Relaxed surfaces of Ge2Sb2Se5 (P-3m1)

Miller indices refer to the conventional cell with roughly a = 4.1 Å, c = 16.6 Å. A slab's termination, or an adsorbate's site, needn't be the most stable one. Unless it was free, the lattice is the bulk crystal's, which may come from another functional.

A (0001) slab (Ge2Sb2Se5), relaxed in r2SCAN+rVV10:
9
Lattice="3.9972 0 0 -1.9986 3.4617 0 0 0 27.5884" pbc="T T F"
Se 1.999 1.154 7.144
Sb 0 0 8.68
Se 0 2.308 10.608
Ge 1.999 1.154 12.173
Se 0 0 13.794
Ge 0 2.308 15.416
Se 1.999 1.154 16.98
Sb 0 0 18.908
Se 0 2.308 20.444
